Relaxed structures from a DFT study of Ca on Al's site in InAl7N8 (Cm)

They can include metastable forms and reference structures, such as a clean host or a free molecule. Learned potentials proposed many of the starting structures, and made any amorphous part.

A periodic cell (Al55CaIn8N64, charge -1), relaxed in r2SCAN:
128
Lattice="-10.1702 -6.3149 -0.003 10.1702 -6.3149 0.003 0.0301 -6.3149 10.9582" pbc="T T T"
In -5.057 -9.482 -0.002
Al -0.024 -9.477 0.041
N 1.924 -9.477 0.02
In -10.158 -6.315 0.004
N -8.039 -6.315 0.003
Al -5.088 -6.314 0.03
N -3.143 -6.315 0.024
In -0.012 -6.316 -0.001
N 2.095 -6.316 0.001
Al 5.056 -6.315 0.041
N 7.014 -6.315 0.024
Al -0.023 -3.154 0.041
N 1.924 -3.154 0.02
In -5.057 -3.149 -0.002
Al -2.544 -11.003 0.927
Al 2.576 -11.046 0.945
Al -7.594 -7.9 0.941
Al 2.525 -7.893 0.947
Al 7.626 -7.942 0.93
Al 2.525 -4.738 0.946
N -0.654 -10.943 1.025
N -0.658 -8.01 1.022
Al -2.542 -7.892 0.96
N -5.719 -7.783 1.002
N 4.385 -7.782 0.986
N -5.72 -4.846 1.003
N 4.385 -4.848 0.986
Al -2.541 -4.738 0.96
N -0.657 -4.621 1.022
N -0.654 -1.688 1.025
N -3.296 -10.801 2.596
N 6.875 -8.144 2.6
N 1.963 -10.998 2.738
N -8.208 -7.948 2.734
Al 5.052 -7.926 2.721
Al 5.051 -4.704 2.721
Al 0.064 -11.022 2.755
Al -10.107 -7.924 2.752
Al -5.101 -7.867 2.76
Al -0.003 -7.91 2.763
N 1.913 -7.905 2.767
N -3.181 -7.829 2.767
Al -5.101 -4.764 2.761
N -3.181 -4.801 2.766
Al -0.002 -4.72 2.763
N 1.914 -4.725 2.767
N -0.704 -9.477 3.518
N -5.827 -6.315 3.517
N 4.419 -6.315 3.506
N -0.703 -3.154 3.519
Ca -2.494 -12.63 3.613
Al 7.559 -9.518 3.624
Al -2.611 -9.427 3.621
Al 2.514 -6.315 3.649
N -0.215 -12.63 3.687
Al 2.423 -12.63 3.657
Al -7.569 -9.476 3.659
N -5.674 -9.454 3.681
Al 2.601 -9.468 3.662
N 4.497 -9.49 3.684
Al -2.489 -6.315 3.661
N -0.566 -6.315 3.671
In 0.015 -15.783 5.476
In -5.068 -12.629 5.488
Al 0.064 -12.63 5.544
N -8.043 -9.469 5.489
Al -5.083 -9.477 5.515
N -3.129 -9.47 5.505
In 0.015 -9.477 5.475
N 2.127 -9.476 5.491
Al 5.087 -9.466 5.519
N 7.042 -9.475 5.508
In -5.077 -6.315 5.462
N -2.958 -6.315 5.488
Al 0.002 -6.315 5.516
N 1.955 -6.315 5.504
N 2.006 -12.629 5.555
N -3.02 -12.629 5.759
Al 2.587 -14.217 6.448
Al 7.65 -11.057 6.437
Al -7.606 -11.044 6.434
Al 2.588 -11.042 6.449
Al -2.52 -7.887 6.433
Al 2.565 -7.901 6.437
Al -2.517 -14.212 6.489
N -0.625 -14.097 6.506
N -0.626 -11.163 6.506
Al -2.517 -11.046 6.489
N -5.738 -10.928 6.501
N 4.463 -10.933 6.502
N -5.708 -8.011 6.498
N 4.432 -8.016 6.504
N -0.638 -7.778 6.495
N -0.638 -4.852 6.495
Al 0.02 -14.193 8.243
N -8.242 -11.071 8.243
Al 0.02 -11.067 8.242
Al -5.069 -11.028 8.236
Al 5.1 -11.031 8.243
N 7.015 -11.035 8.246
Al -5.071 -7.913 8.239
N -3.155 -7.91 8.243
Al 0.015 -7.873 8.236
N 1.928 -7.875 8.246
Al 5.1 -7.916 8.239
Al 0.014 -4.757 8.236
N -3.161 -14.251 8.282
N 1.932 -14.191 8.251
N 1.932 -11.069 8.251
N -3.16 -11.008 8.282
N -0.693 -12.63 8.998
N -5.777 -9.472 9.006
N 4.393 -9.472 9.009
N -0.686 -6.315 9.008
Al -2.462 -15.79 9.126
N -0.542 -15.793 9.143
Al 2.508 -15.787 9.134
Al -7.551 -12.63 9.129
N -5.632 -12.629 9.14
Al -2.586 -12.63 9.128
Al 2.611 -12.63 9.137
N 4.532 -12.63 9.144
Al 7.594 -12.63 9.133
Al -2.462 -9.47 9.126
N -0.542 -9.467 9.143
Al 2.508 -9.474 9.134
N -2.92 -15.759 10.925
N -2.92 -9.501 10.925

A periodic cell (Al27CaIn4N32, charge -1), relaxed in HSE06:
64
Lattice="-5.0701 6.3149 5.4776 5.0701 6.3149 -5.4776 -5.1002 6.3149 -5.4806" pbc="T T T"
Al 0.034 11.033 -8.203
N -0.737 9.495 -7.435
Al -2.643 9.441 -7.336
Ca -2.532 12.637 -7.336
N -0.265 12.636 -7.272
Al -2.643 15.833 -7.335
N -3.009 6.322 -5.476
In 5.055 6.322 -5.478
N -3.17 9.488 -5.459
In -0.001 9.489 -5.487
N 2.101 9.529 -5.506
N -3.17 15.786 -5.459
Al -0.029 6.322 -5.443
N 1.922 6.322 -5.44
Al -5.12 9.482 -5.439
Al -5.121 15.792 -5.439
N -3.061 12.637 -5.194
Al -2.551 7.904 -4.555
Al 2.52 7.962 -4.553
N -0.692 7.795 -4.512
N -5.754 8.008 -4.456
N -5.754 10.937 -4.454
Al -2.555 11.055 -4.459
N -0.657 11.166 -4.456
Al -2.555 14.219 -4.46
N -5.754 14.336 -4.454
N -5.755 17.265 -4.457
N 1.776 4.505 -2.874
N 1.776 8.139 -2.875
Al -0.056 4.715 -2.761
N -3.13 7.945 -2.75
Al -0.056 7.929 -2.761
N -3.13 4.699 -2.75
Al -5.036 7.925 -2.724
Al -5.102 11.032 -2.715
N -3.194 11.017 -2.658
Al -0.012 11.082 -2.712
Al -5.102 14.241 -2.715
N -3.195 14.257 -2.658
N -0.694 6.322 -1.975
N -5.807 9.464 -1.957
N -0.731 12.637 -1.952
N -0.597 3.139 -1.799
Al -2.491 3.171 -1.824
Al -2.647 6.322 -1.834
Al -2.491 9.472 -1.824
N -0.597 9.505 -1.799
Al -7.583 12.637 -1.817
N -5.662 12.637 -1.816
Al -2.62 12.637 -1.818
In -0.013 6.322 0.004
N -2.969 9.43 -0.028
In -5.071 9.47 -0.009
Al -5.035 6.323 0.062
N -3.09 6.322 0.061
Al -2.551 10.997 0.924
Al -7.621 11.055 0.923
Al -2.521 4.745 0.972
N -5.727 7.794 1.022
Al -2.522 7.899 0.972
N -5.763 11.163 0.966
N -3.17 4.807 2.775
N -3.17 7.836 2.775
Al -5.083 7.877 2.766

A periodic cell (Al27CaIn4N32, net moment 1 μB), relaxed in HSE06:
64
Lattice="-5.0701 6.3149 5.4776 5.0701 6.3149 -5.4776 -5.1002 6.3149 -5.4806" pbc="T T T"
Al 0.02 11.038 -8.209
N -0.735 9.492 -7.445
Al -2.635 9.442 -7.349
Ca -2.573 12.636 -7.261
N -0.311 12.638 -7.271
Al -2.636 15.833 -7.349
Al -0.026 6.323 -5.452
Al -5.119 9.468 -5.454
N -3.166 9.49 -5.47
In 0.009 9.486 -5.502
N 2.108 9.522 -5.503
Al -5.119 15.807 -5.453
N -3.165 15.784 -5.469
N 1.925 6.322 -5.445
N -3.128 12.637 -5.039
Al -2.55 7.893 -4.562
N -0.69 7.799 -4.521
Al 2.526 7.948 -4.549
N -5.751 8.007 -4.468
N -5.741 10.93 -4.463
N -0.665 11.174 -4.481
N -5.74 14.344 -4.463
N -5.75 17.267 -4.467
Al -2.532 10.964 -4.416
Al -2.532 14.31 -4.416
N 1.794 4.537 -2.859
N 1.795 8.108 -2.858
N -3.138 4.702 -2.757
Al -0.047 4.707 -2.781
N -3.137 7.942 -2.756
Al -0.046 7.937 -2.78
Al -5.05 7.921 -2.733
Al -5.107 11.034 -2.715
N -3.197 11.02 -2.657
Al -0.013 11.084 -2.723
Al -5.106 14.24 -2.714
N -3.196 14.254 -2.657
N -0.687 6.322 -2.004
N -5.806 9.467 -1.968
N -0.729 12.638 -1.966
Al -2.649 6.322 -1.858
N -0.595 3.14 -1.814
Al -2.489 3.185 -1.82
Al -2.489 9.46 -1.819
N -0.595 9.504 -1.814
Al -7.582 12.637 -1.831
N -5.66 12.637 -1.827
Al -2.612 12.636 -1.808
Al -5.002 6.321 0.045
N -3.067 6.322 0.046
In -0.124 6.322 -0.021
N -2.962 9.438 -0.024
In -5.062 9.474 -0.024
N -8.074 12.637 -0.014
In -0.008 12.637 -0.011
Al -2.543 11.012 0.929
Al -7.619 11.066 0.916
Al -2.524 4.735 0.97
N -5.735 7.784 0.995
Al -2.523 7.91 0.97
N -5.76 11.162 0.956
N -3.172 4.803 2.762
N -3.172 7.842 2.762
Al -5.083 7.875 2.754

A periodic cell (Al27CaIn4N32, charge +1), relaxed in HSE06:
64
Lattice="-5.0701 6.3149 5.4776 5.0701 6.3149 -5.4776 -5.1002 6.3149 -5.4806" pbc="T T T"
Al 0.086 10.99 -8.185
Ca -2.19 12.864 -7.678
N -0.752 9.491 -7.421
Al -2.664 15.882 -7.371
Al -2.639 9.418 -7.162
N -3.211 11.872 -6.074
In -5.07 6.349 -5.471
N 1.927 6.346 -5.462
In -0.015 9.479 -5.457
N 2.077 9.564 -5.523
N -3.166 15.81 -5.478
Al -0.028 6.309 -5.429
N -3.204 9.258 -5.37
Al -5.134 9.439 -5.417
Al -5.121 15.807 -5.441
Al 2.478 8.027 -4.58
Al -2.591 10.868 -4.597
Al -2.507 7.803 -4.496
N -0.667 7.768 -4.501
N -5.756 10.93 -4.464
N -0.722 11.17 -4.464
N -5.692 14.322 -4.468
N -5.807 7.972 -4.403
Al -2.512 14.481 -4.383
N -5.777 17.293 -4.417
N 1.706 8.223 -2.91
N -3.106 4.646 -2.773
N -3.202 11.058 -2.759
Al -0.105 7.927 -2.729
Al -4.939 7.988 -2.741
N -3.095 7.986 -2.725
Al -5.121 11.044 -2.732
Al -0.027 11.092 -2.723
Al -5.13 14.23 -2.7
N -3.215 14.226 -2.709
Al -0.153 4.781 -2.582
N 1.649 4.769 -1.971
N -0.862 6.376 -1.95
N -5.813 9.459 -1.952
Al -2.481 9.509 -1.854
Al -2.598 12.634 -1.877
N -0.719 12.644 -1.937
N -0.634 3.098 -1.787
Al -2.5 3.166 -1.81
N -5.081 6.325 -1.794
Al -2.803 6.334 -1.787
N -0.608 9.546 -1.771
N -5.667 12.632 -1.803
Al -7.589 12.664 -1.819
In -0.023 6.307 -0.056
In -5.073 9.454 -0.015
N -2.97 9.466 0.001
N -8.045 12.58 0.011
Al -5.015 6.292 0.083
N -3.101 6.35 0.138
Al -2.462 11.069 0.689
Al -7.546 11.068 0.95
Al -2.518 4.768 0.979
N -5.805 7.759 0.995
Al -2.485 7.908 0.987
N -5.65 11.136 1.057
N -3.184 4.852 2.769
Al -5.092 7.878 2.77
N -3.176 7.925 2.769

A periodic cell (Al27CaIn4N32, charge -1), relaxed in DD-RSH-CAM:
64
Lattice="-5.0701 6.3149 5.4776 5.0701 6.3149 -5.4776 -5.1002 6.3149 -5.4806" pbc="T T T"
Al 0.035 11.033 -8.203
N -0.736 9.495 -7.437
Al -2.643 9.439 -7.339
Ca -2.533 12.637 -7.335
N -0.264 12.636 -7.272
Al -2.643 15.834 -7.339
N -3.008 6.322 -5.476
In 5.053 6.322 -5.476
N -3.169 9.488 -5.459
In -0.004 9.49 -5.486
N 2.101 9.529 -5.506
N -3.169 15.786 -5.459
Al -0.032 6.322 -5.442
N 1.922 6.322 -5.439
Al -5.122 9.481 -5.437
Al -5.122 15.792 -5.438
N -3.062 12.637 -5.19
Al -2.549 7.902 -4.555
Al 2.52 7.966 -4.552
N -0.693 7.794 -4.51
N -5.755 8.01 -4.455
N -5.755 10.934 -4.452
Al -2.554 11.059 -4.458
N -0.656 11.168 -4.455
Al -2.555 14.215 -4.458
N -5.756 14.339 -4.452
N -5.755 17.263 -4.455
N 1.775 4.501 -2.877
N 1.775 8.143 -2.877
Al -0.055 4.714 -2.763
N -3.13 7.945 -2.75
Al -0.055 7.93 -2.763
N -3.13 4.699 -2.75
Al -5.035 7.926 -2.725
Al -5.102 11.031 -2.716
N -3.194 11.017 -2.658
Al -0.013 11.083 -2.713
Al -5.103 14.243 -2.716
N -3.195 14.257 -2.658
N -0.69 6.322 -1.977
N -5.806 9.464 -1.959
N -0.731 12.637 -1.954
N -0.598 3.138 -1.799
Al -2.491 3.171 -1.823
Al -2.644 6.322 -1.835
Al -2.491 9.473 -1.823
N -0.598 9.506 -1.8
Al -7.585 12.637 -1.817
N -5.663 12.637 -1.817
Al -2.619 12.637 -1.818
In -0.016 6.322 0.008
N -2.969 9.43 -0.029
In -5.074 9.469 -0.008
Al -5.033 6.323 0.061
N -3.087 6.322 0.061
Al -2.55 10.993 0.925
Al -7.619 11.057 0.923
Al -2.52 4.743 0.971
N -5.727 7.791 1.023
Al -2.521 7.9 0.971
N -5.763 11.165 0.968
N -3.17 4.808 2.774
N -3.17 7.836 2.774
Al -5.084 7.876 2.765

A periodic cell (Al27CaIn4N32, net moment 1 μB), relaxed in DD-RSH-CAM:
64
Lattice="-5.0701 6.3149 5.4776 5.0701 6.3149 -5.4776 -5.1002 6.3149 -5.4806" pbc="T T T"
Al 0.022 11.036 -8.212
N -0.734 9.492 -7.448
Al -2.634 9.439 -7.349
Ca -2.578 12.637 -7.259
N -0.307 12.637 -7.27
Al -2.634 15.834 -7.349
Al -0.03 6.322 -5.451
N -3.163 9.49 -5.466
In 0.005 9.484 -5.503
N 2.107 9.522 -5.503
N -3.163 15.784 -5.466
N 1.924 6.322 -5.448
Al -5.12 9.472 -5.45
Al -5.12 15.802 -5.45
N -3.135 12.637 -5.039
Al -2.545 7.891 -4.561
Al 2.528 7.951 -4.551
N -0.689 7.797 -4.518
N -5.75 8.01 -4.467
N -5.744 10.931 -4.461
N -0.662 11.173 -4.479
N -5.745 14.343 -4.461
N -5.75 17.264 -4.467
Al -2.527 10.965 -4.416
Al -2.527 14.309 -4.416
N 1.794 4.528 -2.863
N 1.794 8.117 -2.863
N -3.136 4.702 -2.756
Al -0.044 4.707 -2.78
N -3.137 7.942 -2.756
Al -0.044 7.937 -2.781
Al -5.049 7.922 -2.734
Al -5.106 11.033 -2.717
N -3.195 11.019 -2.662
Al -0.012 11.087 -2.723
Al -5.106 14.241 -2.717
N -3.195 14.255 -2.662
N -0.683 6.322 -2.008
N -5.804 9.468 -1.97
N -0.729 12.637 -1.966
Al -2.644 6.322 -1.861
N -0.595 3.14 -1.814
Al -2.488 3.183 -1.818
Al -2.489 9.461 -1.818
N -0.595 9.505 -1.814
Al -7.584 12.637 -1.827
N -5.662 12.637 -1.829
Al -2.61 12.637 -1.812
Al -5.006 6.323 0.047
N -3.067 6.322 0.046
In -0.139 6.322 -0.021
N -2.963 9.437 -0.026
In -5.065 9.475 -0.025
N -8.076 12.637 -0.011
In -0.013 12.637 -0.009
Al -2.542 11.008 0.926
Al -7.616 11.069 0.917
Al -2.524 4.732 0.971
N -5.733 7.787 0.999
Al -2.524 7.913 0.971
N -5.759 11.162 0.96
N -3.171 4.803 2.763
N -3.171 7.841 2.763
Al -5.082 7.872 2.755

A periodic cell (Al27CaIn4N32, charge +1), relaxed in DD-RSH-CAM:
64
Lattice="-5.0701 6.3149 5.4776 5.0701 6.3149 -5.4776 -5.1002 6.3149 -5.4806" pbc="T T T"
Al 0.084 10.991 -8.188
Ca -2.204 12.848 -7.666
N -0.752 9.492 -7.424
Al -2.661 15.881 -7.373
Al -2.641 9.417 -7.157
N -3.224 11.866 -6.06
N 1.928 6.345 -5.467
In -5.068 6.352 -5.474
In -0.016 9.48 -5.459
N 2.077 9.561 -5.518
N -3.161 15.813 -5.475
Al -0.029 6.31 -5.427
N -3.2 9.256 -5.365
Al -5.133 9.44 -5.414
Al -5.118 15.8 -5.444
Al 2.484 8.027 -4.576
Al -2.59 10.866 -4.599
Al -2.506 7.804 -4.495
N -0.667 7.767 -4.5
N -5.762 10.925 -4.459
N -0.72 11.172 -4.465
N -5.694 14.322 -4.468
N -5.804 7.974 -4.404
Al -2.499 14.503 -4.369
N -5.771 17.29 -4.425
N 1.71 8.222 -2.909
N -3.109 4.646 -2.771
N -3.201 11.056 -2.759
Al -0.1 7.926 -2.734
Al -4.945 7.984 -2.74
N -3.102 7.982 -2.728
Al -5.119 11.044 -2.733
Al -0.028 11.094 -2.723
Al -5.131 14.232 -2.703
N -3.214 14.233 -2.708
Al -0.154 4.78 -2.58
N 1.639 4.758 -1.957
N -0.863 6.376 -1.957
N -5.809 9.461 -1.955
Al -2.48 9.502 -1.862
Al -2.597 12.637 -1.885
N -0.72 12.645 -1.942
N -0.639 3.099 -1.785
Al -2.502 3.17 -1.801
N -5.087 6.324 -1.793
Al -2.803 6.335 -1.789
N -0.608 9.545 -1.775
N -5.666 12.634 -1.804
Al -7.588 12.661 -1.817
In -0.039 6.298 -0.057
In -5.071 9.461 -0.016
N -2.965 9.464 -0.007
N -8.042 12.584 0.013
Al -5.014 6.296 0.083
N -3.101 6.35 0.137
Al -2.443 11.066 0.653
Al -2.52 4.766 0.982
N -5.799 7.766 0.998
Al -2.486 7.909 0.987
Al -7.548 11.075 0.953
N -5.654 11.14 1.059
N -3.184 4.85 2.772
Al -5.091 7.88 2.774
N -3.175 7.924 2.772
